Relaxed point defects in NiLi2O3 (C2/m)

Each is one defect in a periodic cell, named by the atoms that it adds and removes. Nearby atoms may have rearranged, and its site needn't be the most stable one. Unless it was free, the lattice is the bulk crystal's, which may come from another functional.

One O vacancy (Li40Ni20O59), relaxed in r2SCAN+U:
119
Lattice="3.2119 -8.3693 4.6631 -3.2119 -8.3693 -4.6631 2.459 -12.554 -14.0037" pbc="T T T"
O -0.068 -20.908 -17.609
O 1.579 -23.585 -15.052
O -0.821 -19.418 -15.061
O 1.577 -18.242 -15.075
O 1.607 -26.558 -15.007
O 1.607 -15.259 -15.025
Ni 2.419 -27.914 -14.031
Ni 2.454 -22.314 -14.002
Li 0.033 -20.923 -13.992
Ni 0.037 -18.137 -14.015
Ni 0.036 -15.346 -14.007
O 0.899 -22.409 -12.965
O 3.144 -20.916 -12.958
O 0.901 -19.425 -12.977
O 0.728 -16.745 -12.962
O 0.898 -14.056 -12.972
Li 1.644 -23.74 -11.671
Li 1.649 -20.919 -11.663
Li 1.64 -18.101 -11.664
Li -0.773 -16.741 -11.667
Li 4.051 -16.744 -11.686
Li 1.644 -15.377 -11.669
Li -0.79 -13.939 -11.655
Li 1.634 -12.545 -11.687
O 2.563 -25.12 -10.417
O 2.38 -22.424 -10.376
O 2.399 -19.419 -10.364
O -0.028 -18.235 -10.37
O 2.557 -16.73 -10.38
O -0.005 -15.26 -10.359
O 2.388 -14.047 -10.367
O 0.15 -12.554 -10.382
Li 3.262 -20.93 -9.352
Ni 0.831 -22.322 -9.335
Ni 0.835 -19.526 -9.333
Ni 3.251 -18.12 -9.325
Li 0.829 -16.743 -9.329
Ni 3.247 -15.332 -9.334
Ni 0.835 -13.951 -9.331
Li -1.587 -12.571 -9.349
Ni 0.831 -11.159 -9.337
O 1.699 -23.623 -8.315
O 1.527 -20.923 -8.292
O 4.129 -19.385 -8.269
O 1.692 -18.231 -8.293
O -0.893 -16.747 -8.275
O 3.961 -16.734 -8.28
O 1.7 -15.239 -8.291
O -0.721 -14.049 -8.299
O 1.526 -12.549 -8.287
O -0.722 -11.062 -8.298
O 1.698 -9.862 -8.309
Li 2.427 -19.578 -7.012
Li 0.017 -18.103 -7.003
Li 2.406 -16.712 -7.013
Li 0.006 -15.378 -6.998
Li 2.436 -13.909 -6.993
Li 0.021 -12.554 -6.999
Li -2.375 -11.187 -7.01
Li 2.432 -11.187 -6.999
Li 0.016 -9.725 -6.993
Li 4.663 -18.075 -6.884
O 0.874 -5.699 -5.777
O 0.749 -19.436 -5.694
O 3.164 -18.237 -5.7
O 0.926 -16.74 -5.711
O 3.176 -15.246 -5.704
O 0.762 -14.051 -5.701
O -1.484 -12.554 -5.716
O 3.356 -12.553 -5.72
O 0.763 -11.058 -5.706
O -1.653 -9.865 -5.699
O 0.939 -8.372 -5.719
Ni 1.615 -18.138 -4.664
Li 4.032 -16.732 -4.654
Ni 1.621 -15.343 -4.663
Ni -0.793 -13.949 -4.666
Li 1.627 -12.554 -4.666
Ni -0.792 -11.157 -4.666
Ni 1.627 -9.766 -4.669
Li -0.803 -8.347 -4.672
Ni 1.637 -6.974 -4.679
O 2.308 -16.741 -3.615
O 0.065 -15.239 -3.627
O 2.488 -14.051 -3.631
O -0.101 -12.555 -3.617
O 2.491 -11.064 -3.635
O 0.071 -9.864 -3.634
O 0.06 -6.863 -3.63
O -0.145 -4.179 -3.586
Li 0.834 -11.189 -2.351
Li -1.619 -9.749 -2.357
Li 0.814 -5.548 -2.351
Li 0.808 -16.727 -2.312
Li 3.222 -15.364 -2.312
Li 0.812 -13.918 -2.327
Li 3.24 -12.575 -2.324
Li 0.825 -8.368 -2.35
Li -1.531 -7.168 -2.278
Li -1.5 -4.04 -2.208
O 1.534 -15.212 -1.015
O 1.686 -12.546 -1.028
O 1.55 -9.86 -1.034
O -0.686 -8.374 -1.047
O 1.555 -6.872 -1.039
Li -0.061 -12.447 -0.113
Ni 2.457 -13.928 -0.037
Ni 2.406 -11.154 0.006
Li 2.418 -8.366 0.001
Ni -0.001 -6.97 -0.007
Li 0.011 -4.186 0.013
Ni -0.003 -1.401 -0.008
O 0.848 -11.072 1.037
O 3.28 -9.865 1.031
O 0.858 -5.681 1.031
O 0.868 -2.693 1.04
Li 1.619 -9.719 2.337
Li 1.615 -7.014 2.345
O 2.483 -8.466 3.545
